Relaxed surfaces of CaLa2Te4 (I-42d)

Miller indices refer to the conventional cell with roughly a = 9.7 Å, c = 9.8 Å. A slab's termination, or an adsorbate's site, needn't be the most stable one. Unless it was free, the lattice is the bulk crystal's, which may come from another functional.

A (112) slab (6 Ca, 12 La and 24 Te atoms), relaxed in r2SCAN+rVV10 with the first 18 atoms held:
42
Lattice="8.3516 0 0 0 13.5737 0 0 0 27.2652" pbc="T T F"
Te 6.487 1.721 11.535
Te 2.311 8.459 11.535
Te 0.906 4.113 11.775
Te 5.082 6.068 11.775
Te 3.48 11.901 12.373
Te 7.656 11.853 12.373
La 1.208 0.841 12.865
La 5.384 9.34 12.865
Te 3.703 2.674 13.781
La 6.75 4.234 13.845
La 2.574 5.946 13.845
Te 7.879 7.506 13.781
Ca 5.358 0 14.344
Ca 1.182 10.18 14.344
Te 7.826 1.673 15.49
Te 3.651 8.508 15.49
Te 6.421 10.899 15.73
Te 2.246 12.855 15.73
Te 3.471 10.475 7.922
Te 7.647 13.279 7.922
Te 6.183 4.964 8.354
Te 2.007 5.216 8.354
La 8.284 2.684 8.968
La 4.108 7.497 8.968
Te 2.53 0.831 9.805
Te 6.706 9.349 9.805
La 1.152 11.3 9.762
La 5.328 12.454 9.762
Ca 4.007 3.553 10.236
Ca 8.183 6.627 10.236
Te 4.935 4.974 16.75
Te 0.759 5.206 16.75
La 2.652 2.372 16.853
La 6.828 7.808 16.853
La 3.907 10.992 17.731
La 8.083 12.762 17.731
Ca 7.045 3.07 18.089
Ca 2.869 7.11 18.089
Te 5.117 0.496 18.16
Te 0.941 9.685 18.16
Te 0.999 1.507 19.408
Te 5.174 8.673 19.408

A (100) slab (6 Ca, 12 La and 24 Te atoms), relaxed in r2SCAN+rVV10:
42
Lattice="9.598 0 0 0 9.7342 0 0 0 30.0371" pbc="T T F"
Ca 4.263 2.49 8.235
Te 1.403 3.272 8.346
Te 3.53 9.237 8.405
Te 5.448 5.29 9.303
La 2.373 6.244 9.301
Te 8.912 6.83 9.561
La 8.376 3.741 10.236
La 6.134 8.451 10.219
Te 8.867 0.569 10.868
Te 5.549 1.892 10.921
La 2.349 1.185 11.333
Te 1.777 4.339 11.935
Te 3.121 7.842 11.95
Ca 4.835 4.811 12.584
Ca 0.015 7.363 12.622
Te 7.92 4.37 13.322
Te 6.53 7.803 13.317
La 7.251 1.22 13.789
Te 0.748 0.505 14.338
Te 4.139 1.923 14.342
La 1.273 3.65 15.019
La 3.631 8.517 15.019
Te 4.139 5.377 15.695
Te 0.748 6.795 15.699
La 7.251 6.081 16.248
Te 7.92 2.93 16.715
Te 6.53 9.231 16.72
Ca 0.015 9.672 17.415
Ca 4.835 2.489 17.453
Te 1.777 2.962 18.102
Te 3.121 9.192 18.087
La 2.349 6.115 18.704
Te 5.549 5.408 19.116
Te 8.867 6.731 19.169
La 8.376 3.56 19.801
La 6.134 8.584 19.818
Te 8.912 0.47 20.476
La 2.373 1.057 20.736
Te 5.448 2.01 20.734
Te 3.53 7.798 21.632
Te 1.403 4.028 21.691
Ca 4.263 4.811 21.802

A (211) slab (6 Ca, 12 La and 24 Te atoms), relaxed in r2SCAN+rVV10 with the first 16 atoms held:
42
Lattice="8.3516 0 0 0.1575 13.6694 0 0 0 27.4015" pbc="T T F"
Te 1.655 4.923 11.727
Te 5.883 6.904 11.747
Te 3.375 12.75 12.313
Te 7.551 12.726 12.271
Ca 1.339 1.621 12.787
La 5.62 10.157 12.782
Te 7.222 3.447 13.669
Te 3.112 8.3 13.704
La 4.15 5.038 13.773
Ca 8.352 6.739 13.769
La 5.489 0.755 14.251
La 1.444 11.007 14.268
Te 2.994 2.461 15.388
Te 7.288 9.271 15.401
Te 0.21 0.038 15.675
Te 4.491 11.726 15.654
Te 3.366 0.399 7.879
Te 4.793 5.57 8.323
Te 0.648 5.951 8.292
La 2.621 3.341 8.914
Ca 6.774 7.977 8.987
Te 8.357 1.477 9.592
Te 4.545 10.234 9.556
La 1.715 12.268 9.774
Ca 5.6 13.581 10.006
La 2.871 7.492 10.248
La 7.031 4.257 10.388
Te 0.403 9.482 10.956
Te 4.433 2.53 11.44
Te 5.964 5.95 16.127
Te 1.915 5.947 16.567
Ca 4.036 8.617 16.751
La 8.314 3.237 17.013
La 7.048 11.721 17.626
Ca 2.897 13.634 17.576
Te 5.764 1.168 17.747
Te 1.582 10.393 17.795
La 4.216 3.937 18.124
La 7.862 7.511 18.148
Te 1.842 2.281 19.337
Te 5.679 9.453 19.256
Te 6.948 4.826 19.534

A (001) slab (12 Ca, 24 La and 48 Te atoms), relaxed in r2SCAN+rVV10 with the first 38 atoms held:
84
Lattice="9.598 0 0 0 19.1961 0 0 0 30.2412" pbc="T T F"
Te 7.873 4.091 12.18
Te 1.725 5.507 12.18
Te 7.873 13.689 12.18
Te 1.725 15.105 12.18
Ca 4.799 4.799 12.687
Ca 4.799 14.397 12.687
Te 4.091 1.725 13.194
Te 5.507 7.873 13.194
Te 4.091 11.323 13.194
Te 5.507 17.471 13.194
La 7.199 1.211 13.904
La 2.4 8.387 13.904
La 7.199 10.809 13.904
La 2.4 17.985 13.904
Te 0.708 1.725 14.614
Te 8.89 7.873 14.614
Te 0.708 11.323 14.614
Te 8.89 17.471 14.614
Ca 0 4.799 15.121
Ca 0 14.397 15.121
Te 6.524 4.091 15.628
Te 3.074 5.507 15.628
Te 6.524 13.689 15.628
Te 3.074 15.105 15.628
La 3.588 2.4 16.337
La 6.01 7.199 16.337
La 3.588 11.998 16.337
La 6.01 16.797 16.337
Te 6.524 0.708 17.047
Te 3.074 8.89 17.047
Te 6.524 10.306 17.047
Te 3.074 18.488 17.047
Ca 0 0 17.554
Ca 0 9.598 17.554
Te 0.708 3.074 18.061
Te 8.89 6.524 18.061
Te 0.708 12.672 18.061
Te 8.89 16.122 18.061
Te 0.528 2.963 8.262
Te 9.067 16.229 8.263
Ca -0.001 0 8.373
Te 9.042 6.536 8.376
Te 0.558 12.663 8.373
La 7.214 13.484 9.15
La 2.412 15.197 9.15
La 7.187 4.003 9.15
La 2.383 5.709 9.15
Te 4.14 2.963 9.603
Te 5.417 6.653 9.609
Te 4.18 12.544 9.62
Te 5.458 16.232 9.615
Ca 4.796 0.01 10.588
Ca 4.801 9.59 10.593
Te 7.772 0.728 10.681
Te 1.816 8.82 10.687
Te 7.782 10.381 10.689
Te 1.825 18.462 10.68
La 8.404 7.331 11.332
La 1.193 11.859 11.323
La 1.235 2.402 11.416
La 8.362 16.8 11.408
La 7.167 13.131 18.819
La 2.429 15.648 18.822
La 7.1 3.633 18.911
La 2.5 5.979 18.904
Te 4.036 3 19.531
Te 5.563 6.595 19.542
Ca 4.805 9.525 19.647
Te 4.058 12.556 19.578
Te 5.537 16.241 19.57
Ca 4.794 0.073 19.656
Te 7.762 0.602 20.633
Te 1.837 8.995 20.639
Te 7.739 10.268 20.633
Te 1.858 18.526 20.624
La 0.874 2.485 21.105
La 8.726 7.114 21.105
La 0.824 11.926 21.087
La 8.774 16.867 21.086
Te 7.826 4.202 21.875
Te 1.777 5.392 21.868
Ca 4.799 14.399 21.862
Te 7.786 13.906 21.973
Te 1.809 14.893 21.976

A (213) slab (8 Ca, 16 La and 32 Te atoms), relaxed in r2SCAN+rVV10 with the first 27 atoms held:
56
Lattice="8.3516 0 0 -2.8364 20.7411 0 0 0 27.5172" pbc="T T F"
Te -0.473 10.278 11.73
Ca 1.182 13.01 11.773
Te -0.525 18.202 11.932
Te 3.48 0.999 12.098
Te 7.656 0.952 12.108
La 1.208 3.56 12.102
La 2.574 8.759 12.09
La 6.75 7.078 12.417
Te 2.246 15.9 12.624
Te 3.703 5.535 12.652
Te 6.421 13.981 12.997
La 2.547 19.32 13.07
Te 3.651 11.587 13.217
Ca 5.358 3.017 13.714
Te 5.042 17.694 14.319
Ca -1.655 20.427 14.361
Te -0.525 4.877 14.52
Te 0.644 8.416 14.687
Te 4.819 8.368 14.696
La 6.723 10.977 14.69
La -0.262 16.175 14.679
La 3.914 14.495 15.005
Te 2.246 2.575 15.212
Te 0.867 12.951 15.24
Te 6.421 0.656 15.585
La 2.547 5.995 15.658
Te 0.814 19.004 15.805
Te 0.692 19.481 8.03
Te 2.393 2.753 9.038
Te 3.32 14.085 9.506
Te -0.81 14.362 9.463
La 5.255 1.198 9.59
Ca 3.737 5.598 9.596
La 1.302 16.715 9.622
La -1.494 20.464 9.936
Te 4.867 8.651 9.996
Te 3.921 18.798 9.962
Te 6.375 4.069 10.503
Te 0.872 6.563 10.494
La 5.486 12.061 10.491
Ca 5.305 16.155 11.043
Ca 2.535 10.485 16.116
Ca 7.076 7.092 16.845
Te 4.927 12.284 17.074
La -0.305 2.972 17.163
Te 5.101 4.319 17.26
La 3.908 18.529 17.285
La 3.892 1.152 17.528
Te 1.917 15.76 17.458
Te 6.157 16.03 17.531
Te -0.174 10.225 17.883
La -0.502 13.321 17.966
Te -1.923 20.679 18.128
Te 0.981 5.579 18.336
Ca -0.041 18.092 18.554
Te 2.261 19.88 19.605
